Relaxed structures from a DFT study of the C vacancy at the C core of the basal 30° Shockley partial in SiC (P63mc)

They can include metastable forms and reference structures, such as a clean host or a free molecule. Learned potentials proposed many of the starting structures, and made any amorphous part.

The defect in the dipole's cell (C447Si448), relaxed in r2SCAN:
895
Lattice="19.1785 -20.1684 -0.681 18.2296 20.1684 0.7312 0 0 12.3107" pbc="T T T"
Si 11.771 0.207 0.023
Si 20.817 -2.199 0.129
C 15.379 -0.333 0.071
C 17.27 -17.957 0.194
Si 20.838 -17.335 0.198
C 20.897 -5.353 0.24
Si 19.105 -4.729 0.226
C 19.052 -2.834 0.153
C 24.432 -2.8 0.183
Si 15.483 -2.22 0.184
Si 26.208 -2.137 0.196
C 15.552 -15.434 0.286
C 20.889 -15.444 0.251
Si 19.114 -14.81 0.261
C 19.142 -12.914 0.291
C 24.504 -12.933 0.316
Si 15.584 -12.285 0.324
Si 20.926 -12.291 0.292
C 15.591 -10.4 0.323
C 20.932 -10.399 0.302
Si 17.368 -9.77 0.301
Si 22.714 -9.764 0.324
C 17.36 -7.877 0.282
C 22.706 -7.862 0.317
Si 15.58 -7.256 0.297
Si 20.919 -7.244 0.282
C 15.558 -5.371 0.268
Si 13.778 -4.746 0.307
Si 24.474 -4.697 0.277
C 13.729 -2.855 0.264
C 13.805 -12.901 0.364
C 10.257 -10.384 0.427
C 26.288 -10.407 0.385
Si 12.036 -9.767 0.375
C 12.032 -7.882 0.355
Si 10.255 -7.271 0.416
Si 26.285 -7.213 0.392
C 10.252 -5.391 0.425
C 26.281 -5.301 0.358
Si 10.241 -2.254 0.437
Si 28.071 -9.771 0.451
C 28.067 -7.858 0.477
Si 8.488 -4.769 0.506
Si 29.895 -4.7 0.544
C 31.673 -5.352 0.598
C 8.489 -2.869 0.564
C 29.94 -2.802 0.604
C 3.227 -2.842 0.67
Si 5.008 -2.22 0.656
Si 31.753 -2.192 0.691
Si 8.65 0.215 0.733
C 5.103 -0.326 0.75
C 31.879 -0.297 0.838
Si 3.34 0.311 0.777
Si 35.421 0.321 0.841
Si 30.142 0.345 0.911
C 3.432 2.2 0.877
Si 7.048 2.772 0.945
C 8.869 2.084 1.007
C 30.202 2.243 1.026
Si 33.739 2.846 0.963
C 7.097 4.671 1.001
Si 5.305 5.331 0.967
Si 7.112 7.857 1.042
Si 28.48 2.973 1.142
Si 10.693 5.286 1.121
Si 32.017 5.376 1.07
C 10.688 7.203 1.124
C 12.488 4.66 1.248
C 28.49 4.83 1.163
Si 26.71 5.423 1.24
C 26.709 7.301 1.232
Si 12.471 7.847 1.204
Si 28.488 7.909 1.173
C 12.464 9.749 1.215
Si 24.928 10.405 1.228
C 24.931 12.288 1.224
Si 12.472 12.921 1.249
C 24.998 2.254 1.314
Si 12.507 2.757 1.349
C 23.183 4.755 1.321
Si 16.076 5.346 1.323
Si 21.404 5.374 1.34
C 16.052 7.242 1.281
C 21.385 7.266 1.308
Si 17.828 7.874 1.303
Si 23.155 7.899 1.284
C 17.818 9.764 1.292
C 23.151 9.78 1.267
Si 14.248 10.386 1.261
Si 19.596 10.399 1.293
C 14.253 12.288 1.283
C 19.603 12.293 1.302
Si 17.827 12.914 1.31
Si 23.16 12.913 1.272
C 17.853 14.804 1.342
C 23.177 14.797 1.304
Si 16.081 15.437 1.341
Si 21.412 15.433 1.341
Si 25.073 0.353 1.435
C 14.328 2.18 1.415
C 19.704 2.215 1.424
Si 17.915 2.835 1.421
Si 23.223 2.866 1.369
C 17.865 4.724 1.355
C 16.132 17.333 1.403
Si 17.923 17.964 1.421
C 23.343 -0.297 1.523
Si 19.803 0.32 1.528
C 18.003 19.859 1.499
C 18.054 -0.323 1.564
Si 14.435 0.291 1.578
C 19.932 -17.96 1.722
Si 18.167 -17.329 1.741
C 16.391 -2.846 1.723
C 21.731 -2.823 1.691
Si 18.148 -2.211 1.678
Si 23.501 -2.181 1.686
C 12.627 -0.369 1.667
C 18.215 -15.439 1.794
Si 16.446 -14.804 1.824
Si 21.792 -14.815 1.8
C 21.819 -12.917 1.829
Si 18.252 -12.289 1.834
C 18.26 -10.401 1.838
Si 20.039 -9.768 1.837
C 14.695 -7.879 1.846
C 20.03 -7.872 1.823
Si 18.247 -7.253 1.814
C 18.225 -5.365 1.776
C 23.582 -5.335 1.818
Si 16.44 -4.739 1.788
Si 21.783 -4.718 1.773
C 27.207 -2.721 1.815
Si 12.833 -2.245 1.81
C 16.471 -12.911 1.854
Si 12.923 -12.272 1.913
Si 23.607 -12.296 1.852
C 12.927 -10.394 1.905
C 23.61 -10.399 1.869
Si 14.702 -9.769 1.866
Si 25.394 -9.762 1.914
C 25.388 -7.85 1.92
Si 12.914 -7.264 1.883
Si 23.598 -7.231 1.86
C 12.896 -5.377 1.866
Si 27.191 -4.655 1.903
Si 9.365 -9.768 1.974
C 9.364 -7.889 1.961
Si 7.591 -7.269 2.023
Si 28.966 -7.226 2.034
C 7.599 -5.389 2.05
Si 11.117 -4.762 1.954
C 11.075 -2.841 1.986
C 28.975 -5.319 2.051
Si 5.835 -4.75 2.113
Si 29.052 -2.16 2.145
Si 32.581 -4.724 2.161
C 5.867 -2.858 2.178
C 32.632 -2.826 2.229
Si 7.643 -2.26 2.153
Si 2.35 -2.208 2.22
Si 34.431 -2.201 2.269
C 7.781 -0.371 2.268
C 2.427 -0.313 2.295
Si 0.67 0.318 2.318
Si 5.998 0.291 2.307
Si 27.635 0.551 2.347
C 34.52 -0.306 2.367
Si 32.761 0.329 2.403
Si 4.341 2.821 2.436
C 29.274 -0.293 2.456
C 6.122 2.174 2.455
C 32.844 2.22 2.497
C 4.394 4.712 2.491
Si 9.787 2.723 2.639
Si 31.092 2.862 2.567
C 9.79 4.639 2.63
C 31.125 4.752 2.615
Si 8.001 5.304 2.565
C 8.008 7.217 2.586
C 27.62 2.37 2.705
Si 29.37 5.421 2.694
C 29.376 7.299 2.703
Si 9.792 7.844 2.653
C 9.787 9.751 2.679
Si 11.569 10.389 2.745
Si 25.851 2.919 2.824
C 25.827 4.793 2.797
Si 13.391 5.317 2.792
Si 24.054 5.399 2.844
C 13.373 7.221 2.756
C 18.721 7.255 2.848
C 24.044 7.285 2.821
Si 15.153 7.861 2.808
Si 20.494 7.885 2.845
Si 25.818 7.907 2.777
C 15.143 9.755 2.806
C 20.486 9.771 2.83
C 25.816 9.783 2.759
Si 16.925 10.392 2.829
Si 22.262 10.405 2.81
C 11.569 12.297 2.772
C 16.931 12.289 2.844
C 22.269 12.293 2.813
Si 15.152 12.913 2.831
Si 20.496 12.916 2.841
C 11.604 2.125 2.898
C 22.356 2.231 2.927
Si 15.235 2.818 2.942
Si 20.577 2.848 2.948
C 15.189 4.708 2.861
C 20.527 4.736 2.89
Si 18.745 5.36 2.886
C 15.178 14.806 2.864
C 20.518 14.803 2.873
Si 18.75 15.436 2.891
C 18.797 17.33 2.949
C 26.054 -0.247 2.988
Si 22.446 0.336 3.042
C 17.034 2.204 2.968
C 15.394 -0.337 3.113
C 20.7 -0.311 3.086
Si 17.145 0.309 3.076
C 19.051 -2.835 3.231
Si 20.815 -2.199 3.208
C 17.269 -17.956 3.27
Si 20.833 -17.332 3.275
C 20.887 -15.442 3.329
Si 19.113 -14.809 3.338
C 15.566 -5.377 3.343
C 20.897 -5.354 3.318
Si 19.105 -4.729 3.304
C 13.749 -2.872 3.328
C 24.448 -2.787 3.259
Si 15.494 -2.225 3.251
Si 26.236 -2.117 3.279
Si 11.775 0.244 3.287
C 15.552 -15.433 3.363
C 13.806 -12.902 3.441
C 19.14 -12.913 3.369
C 24.499 -12.925 3.393
Si 15.585 -12.287 3.401
Si 20.925 -12.29 3.369
C 15.593 -10.403 3.399
C 20.932 -10.399 3.379
Si 17.37 -9.772 3.378
Si 22.714 -9.765 3.401
C 12.034 -7.891 3.433
C 17.363 -7.88 3.359
C 22.706 -7.863 3.394
Si 15.584 -7.262 3.375
Si 20.919 -7.245 3.36
C 26.283 -5.3 3.434
Si 13.786 -4.761 3.383
Si 24.479 -4.69 3.354
C 10.256 -10.386 3.505
C 26.288 -10.406 3.462
Si 12.037 -9.773 3.452
Si 28.071 -9.771 3.528
Si 10.253 -7.287 3.488
Si 26.285 -7.213 3.468
C 10.247 -5.417 3.497
C 28.067 -7.858 3.554
Si 8.476 -4.79 3.595
Si 29.894 -4.701 3.627
Si 10.226 -2.319 3.621
C 31.672 -5.352 3.676
C 8.472 -2.918 3.664
C 3.216 -2.844 3.746
C 29.936 -2.804 3.694
Si 4.992 -2.222 3.735
Si 31.748 -2.188 3.776
C 5.069 -0.327 3.814
Si 3.319 0.313 3.846
C 31.86 -0.293 3.935
Si 8.583 0.264 3.891
Si 35.422 0.321 3.917
Si 30.102 0.353 4.006
C 3.424 2.202 3.954
Si 7.033 2.803 4.035
Si 33.739 2.847 4.039
Si 5.299 5.342 4.047
C 8.809 2.138 4.098
C 30.205 2.241 4.11
C 7.081 4.694 4.08
Si 32.018 5.376 4.147
Si 7.111 7.858 4.12
C 10.21 -0.51 4.17
Si 28.474 2.929 4.229
C 28.486 4.805 4.245
Si 10.7 5.293 4.2
C 10.69 7.208 4.201
C 12.503 4.683 4.325
Si 26.712 5.417 4.318
C 26.709 7.297 4.309
Si 12.473 7.848 4.28
Si 28.487 7.909 4.25
C 12.465 9.75 4.292
C 23.15 9.779 4.344
Si 14.248 10.387 4.339
Si 24.927 10.404 4.306
C 24.93 12.287 4.301
Si 12.472 12.921 4.326
Si 23.158 12.91 4.349
C 24.998 2.263 4.388
Si 12.539 2.791 4.423
Si 23.223 2.867 4.445
C 17.864 4.724 4.431
C 23.182 4.755 4.398
Si 16.075 5.346 4.4
Si 21.404 5.374 4.418
C 16.051 7.243 4.358
C 21.384 7.266 4.386
Si 17.827 7.874 4.38
Si 23.154 7.899 4.361
C 17.818 9.764 4.37
Si 19.597 10.399 4.371
C 14.253 12.289 4.36
C 19.604 12.292 4.379
Si 17.827 12.914 4.388
C 17.853 14.804 4.42
C 23.174 14.793 4.38
Si 16.081 15.437 4.418
Si 21.409 15.431 4.418
Si 25.112 0.37 4.496
C 14.359 2.188 4.488
C 19.704 2.215 4.502
Si 17.916 2.834 4.498
C 16.132 17.333 4.479
Si 17.922 17.963 4.498
C 18.045 -0.321 4.641
C 23.362 -0.288 4.584
Si 14.537 0.294 4.648
Si 19.799 0.32 4.606
C 18.002 19.859 4.575
C 12.846 -0.372 4.725
C 19.93 -17.959 4.801
Si 18.165 -17.329 4.819
Si 21.784 -4.716 4.849
C 16.39 -2.845 4.8
C 21.733 -2.82 4.766
Si 18.147 -2.209 4.756
Si 23.505 -2.173 4.759
C 18.214 -15.439 4.872
Si 16.445 -14.805 4.903
Si 21.788 -14.811 4.878
C 16.47 -12.911 4.932
C 21.816 -12.913 4.907
Si 18.251 -12.289 4.912
Si 23.606 -12.294 4.931
C 18.26 -10.402 4.917
C 23.61 -10.397 4.947
Si 14.708 -9.777 4.944
Si 20.039 -9.768 4.916
C 14.707 -7.894 4.923
C 20.031 -7.872 4.901
Si 18.248 -7.253 4.892
Si 23.598 -7.231 4.936
C 12.93 -5.422 4.942
C 18.225 -5.365 4.855
C 23.583 -5.335 4.892
Si 16.441 -4.739 4.866
C 27.198 -2.731 4.897
Si 12.877 -2.266 4.875
Si 12.924 -12.273 4.991
C 12.929 -10.396 4.984
Si 25.394 -9.761 4.992
C 9.364 -7.892 5.041
C 25.388 -7.848 4.997
Si 12.932 -7.288 4.96
Si 11.156 -4.84 5.022
Si 27.189 -4.659 4.982
C 11.171 -3.012 5.026
Si 9.365 -9.77 5.054
Si 7.589 -7.276 5.106
Si 28.965 -7.227 5.112
C 7.59 -5.403 5.133
C 28.973 -5.323 5.13
Si 5.828 -4.754 5.191
Si 32.583 -4.725 5.238
Si 7.601 -2.248 5.221
Si 29.022 -2.148 5.224
C 5.841 -2.868 5.254
C 32.637 -2.829 5.305
Si 2.347 -2.208 5.3
Si 34.434 -2.202 5.346
C 7.61 -0.357 5.332
C 2.423 -0.313 5.375
C 34.529 -0.306 5.443
Si 0.667 0.319 5.397
Si 5.923 0.302 5.389
C 29.162 -0.262 5.517
Si 32.774 0.331 5.473
C 6.096 2.188 5.533
Si 4.33 2.832 5.516
C 32.849 2.221 5.574
Si 31.096 2.864 5.641
C 4.386 4.721 5.569
Si 8.003 5.308 5.641
Si 9.8 2.734 5.698
C 9.797 4.649 5.705
C 31.126 4.753 5.692
C 8.008 7.22 5.664
Si 9.793 7.847 5.731
C 27.591 2.374 5.778
Si 29.371 5.423 5.764
C 13.375 7.229 5.835
C 29.377 7.3 5.778
C 9.787 9.753 5.757
C 25.815 9.782 5.837
Si 11.57 10.389 5.823
C 10.248 -0.519 5.92
C 11.642 2.152 5.949
Si 25.837 2.93 5.899
C 15.191 4.712 5.942
C 25.821 4.8 5.877
Si 13.396 5.327 5.874
Si 24.05 5.402 5.921
C 18.721 7.254 5.926
C 24.041 7.286 5.898
Si 15.154 7.863 5.886
Si 20.493 7.884 5.923
Si 25.817 7.907 5.854
C 15.144 9.757 5.884
C 20.486 9.771 5.908
Si 16.925 10.393 5.907
Si 22.263 10.404 5.889
C 11.57 12.297 5.85
C 16.932 12.29 5.922
C 22.269 12.292 5.892
Si 15.153 12.913 5.909
Si 20.496 12.915 5.92
C 15.179 14.806 5.942
C 25.947 -0.284 6.045
C 17.041 2.206 6.05
C 22.359 2.231 6.005
Si 15.242 2.823 6.022
Si 20.577 2.847 6.026
C 20.527 4.736 5.968
Si 18.745 5.36 5.964
C 20.517 14.802 5.952
Si 18.749 15.436 5.969
C 18.794 17.33 6.027
Si 22.456 0.336 6.111
Si 27.589 0.555 6.141
C 15.417 -0.332 6.216
C 20.705 -0.311 6.162
Si 11.881 0.26 6.188
Si 17.156 0.311 6.172
C 17.269 -17.957 6.35
C 19.052 -2.833 6.31
C 24.431 -2.8 6.338
Si 15.501 -2.22 6.336
Si 20.817 -2.199 6.285
Si 20.831 -17.33 6.354
C 15.552 -15.433 6.442
C 20.884 -15.44 6.407
Si 19.111 -14.808 6.417
C 19.14 -12.912 6.447
Si 20.924 -12.289 6.448
C 17.364 -7.88 6.438
Si 20.919 -7.244 6.438
C 15.569 -5.378 6.422
C 20.897 -5.353 6.396
Si 19.106 -4.728 6.382
Si 24.473 -4.696 6.432
C 13.758 -2.87 6.414
Si 26.208 -2.137 6.351
C 13.805 -12.902 6.52
C 24.501 -12.927 6.471
Si 15.585 -12.288 6.481
C 15.593 -10.404 6.48
C 20.932 -10.398 6.458
C 26.288 -10.405 6.54
Si 12.037 -9.774 6.531
Si 17.37 -9.772 6.457
Si 22.714 -9.763 6.479
C 12.035 -7.894 6.511
C 22.706 -7.861 6.472
Si 15.586 -7.262 6.452
Si 26.285 -7.213 6.547
C 26.28 -5.3 6.514
Si 13.79 -4.76 6.461
Si 10.261 -2.323 6.507
C 10.256 -10.387 6.585
Si 28.071 -9.77 6.607
C 28.067 -7.858 6.633
Si 10.253 -7.287 6.573
C 10.25 -5.423 6.576
Si 8.483 -4.78 6.66
Si 29.895 -4.7 6.699
C 8.49 -2.902 6.706
C 31.673 -5.352 6.753
C 3.213 -2.846 6.826
C 29.94 -2.802 6.76
Si 4.987 -2.219 6.814
Si 31.754 -2.192 6.847
Si 8.67 0.234 6.8
C 5.042 -0.325 6.907
Si 3.309 0.315 6.935
C 31.88 -0.297 6.994
Si 35.421 0.321 6.998
C 3.418 2.205 7.033
Si 30.142 0.345 7.067
Si 7.05 2.784 7.101
Si 33.739 2.846 7.119
Si 5.303 5.338 7.122
C 8.846 2.111 7.154
C 30.202 2.243 7.181
C 7.089 4.684 7.154
Si 32.017 5.376 7.226
Si 7.112 7.859 7.197
Si 28.48 2.973 7.297
C 28.49 4.829 7.319
Si 10.7 5.296 7.278
C 10.69 7.211 7.279
Si 28.487 7.908 7.329
C 12.502 4.689 7.404
Si 26.71 5.423 7.396
C 16.051 7.244 7.438
C 26.708 7.3 7.387
Si 12.473 7.849 7.36
Si 23.154 7.898 7.44
C 12.465 9.751 7.371
C 17.818 9.764 7.448
C 23.15 9.778 7.423
Si 14.249 10.387 7.417
Si 19.597 10.399 7.449
Si 24.927 10.402 7.385
C 14.253 12.289 7.438
C 24.929 12.283 7.383
Si 12.473 12.921 7.404
Si 23.159 12.91 7.429
C 24.998 2.254 7.47
Si 12.537 2.796 7.494
Si 23.222 2.866 7.525
C 17.864 4.725 7.511
C 23.182 4.754 7.476
Si 16.075 5.347 7.48
Si 21.403 5.373 7.496
C 21.384 7.265 7.464
Si 17.827 7.875 7.459
C 19.604 12.292 7.458
Si 17.828 12.914 7.466
C 17.853 14.804 7.499
C 23.172 14.791 7.461
Si 16.081 15.437 7.497
Si 21.408 15.431 7.497
Si 25.072 0.353 7.591
C 14.353 2.191 7.565
C 19.705 2.216 7.581
Si 17.917 2.836 7.579
C 16.132 17.333 7.559
Si 17.922 17.964 7.578
C 18.055 -0.321 7.727
C 23.341 -0.297 7.679
Si 14.482 0.297 7.723
Si 19.804 0.321 7.688
C 18.003 19.859 7.658
C 21.729 -2.822 7.847
Si 18.149 -2.209 7.837
Si 23.5 -2.181 7.842
C 12.739 -0.352 7.783
C 19.931 -17.959 7.88
Si 18.167 -17.329 7.898
C 18.226 -5.364 7.933
Si 16.441 -4.738 7.945
Si 21.782 -4.718 7.929
C 16.393 -2.844 7.883
Si 12.843 -2.236 7.937
C 18.215 -15.439 7.951
Si 16.446 -14.804 7.981
Si 21.791 -14.813 7.954
C 16.47 -12.912 8.011
C 21.818 -12.915 7.985
Si 18.251 -12.289 7.991
Si 23.606 -12.295 8.007
C 18.26 -10.401 7.996
C 23.61 -10.397 8.025
Si 14.704 -9.772 8.022
Si 20.039 -9.768 7.994
C 14.699 -7.884 8
C 20.031 -7.872 7.979
Si 12.92 -7.269 8.036
Si 18.248 -7.252 7.971
Si 23.598 -7.231 8.016
C 12.908 -5.392 8.017
C 23.582 -5.335 7.974
C 27.207 -2.722 7.971
Si 12.924 -12.272 8.07
C 12.928 -10.394 8.063
Si 9.366 -9.767 8.134
Si 25.394 -9.762 8.07
C 9.365 -7.889 8.124
C 25.388 -7.849 8.075
Si 11.134 -4.77 8.086
Si 27.191 -4.655 8.059
C 11.109 -2.889 8.074
Si 7.591 -7.27 8.182
Si 28.966 -7.226 8.19
C 7.598 -5.396 8.206
C 28.976 -5.319 8.207
Si 5.837 -4.748 8.265
Si 32.581 -4.724 8.317
C 5.866 -2.859 8.323
Si 7.645 -2.24 8.278
Si 29.052 -2.16 8.3
C 32.632 -2.826 8.385
Si 2.35 -2.208 8.38
Si 34.431 -2.201 8.425
C 7.727 -0.355 8.352
Si 5.99 0.293 8.432
C 2.426 -0.313 8.464
C 34.521 -0.306 8.525
Si 0.67 0.318 8.481
Si 27.635 0.551 8.503
C 29.274 -0.293 8.611
Si 32.762 0.33 8.56
C 6.113 2.181 8.603
Si 4.34 2.825 8.588
C 4.391 4.716 8.645
C 32.845 2.22 8.653
Si 31.092 2.862 8.722
Si 8.004 5.306 8.715
C 8.008 7.219 8.741
Si 9.796 2.721 8.767
C 9.794 4.645 8.779
C 31.125 4.752 8.771
Si 9.793 7.846 8.809
C 9.787 9.752 8.835
C 27.62 2.37 8.86
Si 29.37 5.421 8.85
C 13.373 7.225 8.917
C 29.376 7.299 8.86
Si 25.818 7.908 8.933
C 25.816 9.782 8.916
Si 11.569 10.389 8.901
C 11.57 12.298 8.928
C 11.633 2.159 9.021
Si 25.851 2.919 8.979
C 15.188 4.71 9.021
C 20.527 4.736 9.047
C 25.827 4.793 8.953
Si 13.392 5.321 8.955
Si 18.744 5.36 9.043
Si 24.054 5.399 8.999
C 18.721 7.255 9.004
C 24.044 7.285 8.976
Si 15.153 7.862 8.966
Si 20.493 7.885 9.001
C 15.143 9.756 8.962
C 20.486 9.771 8.986
Si 16.925 10.392 8.985
Si 22.262 10.404 8.967
C 16.932 12.29 9
C 22.269 12.293 8.971
Si 15.152 12.914 8.987
Si 20.496 12.915 8.998
C 15.178 14.806 9.02
C 20.518 14.802 9.031
Si 18.75 15.436 9.048
C 26.054 -0.247 9.144
C 17.035 2.205 9.128
C 22.355 2.231 9.084
Si 15.235 2.82 9.1
Si 20.576 2.848 9.106
C 18.796 17.33 9.107
C 20.698 -0.311 9.245
Si 17.141 0.31 9.244
Si 22.445 0.336 9.199
C 15.389 -0.332 9.286
Si 11.802 0.268 9.297
C 17.27 -17.957 9.427
Si 20.839 -17.335 9.431
C 19.049 -2.833 9.391
C 24.448 -2.787 9.415
Si 15.486 -2.22 9.409
Si 20.814 -2.199 9.365
Si 26.236 -2.117 9.435
C 15.552 -15.433 9.519
C 20.889 -15.444 9.484
Si 19.114 -14.81 9.494
C 19.141 -12.914 9.525
C 24.5 -12.926 9.548
Si 20.926 -12.291 9.525
C 20.932 -10.399 9.536
Si 17.369 -9.771 9.535
C 17.361 -7.878 9.515
Si 15.581 -7.257 9.529
Si 20.918 -7.244 9.517
C 15.561 -5.373 9.499
C 20.896 -5.354 9.475
Si 13.78 -4.75 9.534
Si 19.104 -4.728 9.461
Si 24.479 -4.69 9.509
C 13.737 -2.862 9.482
C 13.806 -12.901 9.598
Si 15.585 -12.286 9.558
C 15.592 -10.401 9.557
C 26.288 -10.406 9.618
Si 12.036 -9.767 9.608
Si 22.714 -9.765 9.557
C 12.033 -7.883 9.589
C 22.706 -7.863 9.55
Si 10.257 -7.266 9.647
Si 26.285 -7.213 9.624
C 26.283 -5.3 9.589
Si 10.236 -2.248 9.643
C 10.242 -0.465 9.629
C 10.257 -10.384 9.663
Si 28.071 -9.771 9.684
C 28.067 -7.858 9.71
C 10.256 -5.388 9.653
Si 8.483 -4.768 9.735
C 31.672 -5.352 9.831
Si 29.893 -4.701 9.782
C 8.485 -2.899 9.79
C 29.936 -2.804 9.85
C 3.226 -2.842 9.902
Si 5.009 -2.22 9.884
Si 31.748 -2.188 9.931
Si 8.672 0.26 9.92
C 5.108 -0.327 9.979
Si 3.344 0.311 10.01
C 31.86 -0.293 10.09
Si 35.423 0.321 10.075
C 3.432 2.2 10.11
Si 30.102 0.353 10.162
C 8.822 2.14 10.232
Si 7.046 2.797 10.171
Si 33.739 2.846 10.196
C 7.083 4.691 10.231
Si 5.301 5.34 10.198
C 30.204 2.241 10.265
Si 32.018 5.376 10.303
Si 7.111 7.857 10.274
Si 28.474 2.929 10.384
C 28.486 4.805 10.4
Si 10.695 5.288 10.352
C 10.689 7.205 10.357
Si 12.471 7.847 10.439
Si 28.487 7.911 10.407
C 12.464 9.749 10.449
C 24.998 2.263 10.544
C 12.495 4.673 10.49
Si 26.712 5.418 10.474
C 16.051 7.242 10.516
C 21.384 7.266 10.542
C 26.71 7.298 10.465
Si 17.827 7.874 10.537
Si 23.154 7.899 10.517
C 17.817 9.764 10.526
C 23.151 9.78 10.5
Si 14.248 10.386 10.495
Si 19.596 10.399 10.527
Si 24.928 10.406 10.463
C 14.253 12.288 10.516
C 19.603 12.292 10.536
C 24.932 12.289 10.46
Si 12.472 12.921 10.482
Si 17.827 12.914 10.544
Si 23.16 12.913 10.505
C 23.178 14.796 10.537
C 14.346 2.186 10.647
Si 12.525 2.772 10.563
Si 23.224 2.867 10.6
C 17.863 4.724 10.59
C 23.182 4.755 10.553
Si 16.074 5.345 10.559
Si 21.404 5.374 10.573
C 17.853 14.804 10.576
Si 16.081 15.437 10.574
Si 21.413 15.433 10.573
C 16.133 17.333 10.636
C 23.363 -0.288 10.739
Si 25.112 0.37 10.651
C 19.702 2.215 10.66
Si 17.912 2.834 10.658
Si 17.923 17.963 10.655
C 18.004 19.859 10.736
C 18.038 -0.321 10.806
Si 14.496 0.295 10.816
Si 19.794 0.32 10.766
C 21.734 -2.82 10.922
Si 18.141 -2.209 10.915
Si 23.506 -2.174 10.915
C 12.772 -0.363 10.871
C 19.935 -17.961 10.957
Si 18.168 -17.33 10.975
C 18.216 -15.44 11.028
Si 21.793 -14.816 11.033
Si 18.245 -7.251 11.048
C 18.221 -5.363 11.011
C 23.583 -5.335 11.048
Si 16.435 -4.736 11.022
Si 21.784 -4.716 11.005
C 16.38 -2.842 10.961
Si 12.855 -2.238 11.02
Si 16.446 -14.805 11.058
C 16.471 -12.911 11.088
C 21.819 -12.917 11.063
Si 12.924 -12.27 11.147
Si 18.252 -12.289 11.068
Si 23.607 -12.297 11.085
C 12.927 -10.391 11.14
C 18.259 -10.401 11.073
C 23.611 -10.399 11.103
Si 14.703 -9.769 11.099
Si 20.038 -9.768 11.071
Si 25.394 -9.762 11.147
C 14.697 -7.88 11.078
C 20.029 -7.872 11.057
Si 12.919 -7.263 11.115
Si 23.598 -7.231 11.092
C 12.906 -5.382 11.098
Si 27.189 -4.659 11.137
C 27.198 -2.732 11.052
Si 9.367 -9.762 11.209
C 9.367 -7.879 11.197
C 25.389 -7.849 11.153
Si 11.131 -4.764 11.183
C 11.109 -2.877 11.19
Si 7.592 -7.265 11.26
Si 28.965 -7.228 11.267
C 7.601 -5.386 11.286
C 28.973 -5.323 11.285
Si 5.838 -4.747 11.344
Si 7.641 -2.246 11.348
Si 32.583 -4.725 11.393
C 5.868 -2.857 11.407
Si 29.022 -2.148 11.379
C 32.637 -2.829 11.46
Si 2.357 -2.208 11.455
Si 34.434 -2.202 11.501
C 7.767 -0.361 11.476
C 2.441 -0.313 11.535
Si 6.008 0.294 11.538
C 34.527 -0.306 11.599
Si 0.677 0.317 11.555
Si 32.774 0.331 11.628
C 29.161 -0.262 11.672
C 6.123 2.178 11.683
C 32.848 2.221 11.73
Si 4.344 2.822 11.668
C 4.394 4.713 11.723
Si 9.776 2.725 11.828
Si 31.096 2.865 11.796
C 31.126 4.753 11.847
Si 8.001 5.304 11.791
C 8.007 7.216 11.82
C 27.591 2.374 11.933
C 9.79 4.639 11.861
Si 29.371 5.424 11.919
C 29.377 7.301 11.933
Si 9.792 7.843 11.887
C 9.787 9.75 11.913
C 25.822 4.8 12.032
Si 13.388 5.315 12.032
C 13.372 7.221 11.994
Si 15.152 7.861 12.043
Si 25.819 7.909 12.009
C 15.142 9.755 12.039
C 25.818 9.785 11.993
Si 11.569 10.389 11.978
Si 22.263 10.405 12.044
C 11.569 12.297 12.006
C 22.269 12.294 12.047
C 11.586 2.102 12.104
Si 25.837 2.93 12.054
C 15.186 4.707 12.1
C 20.528 4.736 12.124
Si 18.746 5.36 12.12
Si 24.051 5.403 12.077
C 18.722 7.255 12.081
C 24.043 7.288 12.054
Si 20.494 7.885 12.078
C 20.487 9.771 12.064
Si 16.924 10.392 12.062
C 16.931 12.289 12.077
Si 15.152 12.913 12.065
Si 20.496 12.916 12.075
C 15.179 14.805 12.097
C 20.52 14.804 12.108
Si 18.751 15.436 12.124
C 25.948 -0.284 12.2
C 17.029 2.204 12.208
C 22.359 2.231 12.16
Si 15.228 2.818 12.18
Si 20.578 2.847 12.182
C 18.8 17.331 12.184
C 20.706 -0.311 12.316
Si 17.135 0.31 12.332
Si 22.456 0.336 12.266
Si 27.589 0.555 12.296
